Relaxed structures: MoTeSe on MoS2

In the stack, the two sheets are strained by up to about 3% to share a cell.

The stack (Mo35S38Se16Te16), relaxed in r2SCAN+rVV10:
105
Lattice="13.7654 0 0 6.8827 11.9212 0 0 0 24.0155" pbc="T T F"
S 11.954 0.21 6.994
S 6.521 0.837 6.994
S 1.087 1.463 6.994
S 9.418 2.092 6.994
S 3.985 2.719 6.994
S 12.316 3.346 6.995
S 6.883 3.974 6.995
S 15.215 4.601 6.995
S 9.78 5.228 6.994
S 4.347 5.856 6.994
S 12.678 6.484 6.994
S 7.245 7.11 6.994
S 15.577 7.738 6.994
S 10.143 8.366 6.994
S 18.475 8.993 6.995
S 13.042 9.621 6.994
S 7.606 10.248 6.994
S 15.939 10.876 6.994
S 10.505 11.503 6.995
Mo 0 0 8.557
Mo 8.331 0.627 8.555
Mo 2.899 1.255 8.555
Mo 11.229 1.883 8.556
Mo 5.797 2.51 8.556
Mo 14.127 3.136 8.555
Mo 8.694 3.765 8.556
Mo 3.26 4.393 8.555
Mo 11.593 5.02 8.556
Mo 6.158 5.646 8.556
Mo 14.49 6.274 8.556
Mo 9.056 6.901 8.555
Mo 17.388 7.53 8.556
Mo 11.954 8.157 8.556
Mo 6.521 8.783 8.556
Mo 14.852 9.41 8.555
Mo 9.417 10.04 8.556
Mo 17.751 10.667 8.555
Mo 12.317 11.294 8.556
S 11.953 0.214 10.117
S 6.519 0.835 10.12
S 1.091 1.461 10.116
S 9.416 2.091 10.118
S 3.987 2.723 10.112
S 12.316 3.346 10.122
S 6.883 3.974 10.121
S 15.211 4.598 10.114
S 9.785 5.228 10.115
S 4.345 5.858 10.119
S 12.678 6.486 10.119
S 7.245 7.106 10.116
S 15.578 7.737 10.12
S 10.14 8.368 10.112
S 18.477 8.994 10.119
S 13.042 9.621 10.12
S 7.605 10.246 10.12
S 15.94 10.874 10.11
S 10.507 11.504 10.121
Se 3.75 2.153 13.566
Se 7.194 2.157 13.559
Se 10.637 2.158 13.56
Se 14.072 2.16 13.562
Se 5.473 5.137 13.56
Se 8.909 5.137 13.564
Se 12.354 5.135 13.56
Se 15.8 5.14 13.564
Se 7.192 8.121 13.562
Se 10.637 8.116 13.566
Se 14.074 8.118 13.559
Se 17.516 8.116 13.56
Se 8.914 11.099 13.559
Se 12.354 11.099 13.559
Se 15.795 11.1 13.569
Se 19.238 11.094 13.561
Mo 0.31 0.17 15.163
Mo 3.751 0.169 15.165
Mo 7.192 0.171 15.164
Mo 10.635 0.17 15.164
Mo 8.913 3.15 15.163
Mo 2.03 3.15 15.163
Mo 5.472 3.15 15.163
Mo 12.355 3.151 15.165
Mo 3.752 6.131 15.165
Mo 7.192 6.131 15.164
Mo 10.634 6.13 15.164
Mo 14.075 6.131 15.163
Mo 5.472 9.111 15.164
Mo 8.913 9.111 15.163
Mo 12.355 9.111 15.164
Mo 15.796 9.11 15.163
Te 3.751 2.157 17.01
Te 7.193 2.157 17.01
Te 10.634 2.157 17.01
Te 14.076 2.157 17.01
Te 5.472 5.137 17.01
Te 8.914 5.137 17.01
Te 12.355 5.137 17.01
Te 15.796 5.137 17.01
Te 7.193 8.117 17.01
Te 10.634 8.117 17.01
Te 14.076 8.117 17.01
Te 17.517 8.117 17.01
Te 8.913 11.098 17.01
Te 12.355 11.098 17.01
Te 15.796 11.098 17.01
Te 19.238 11.098 17.01
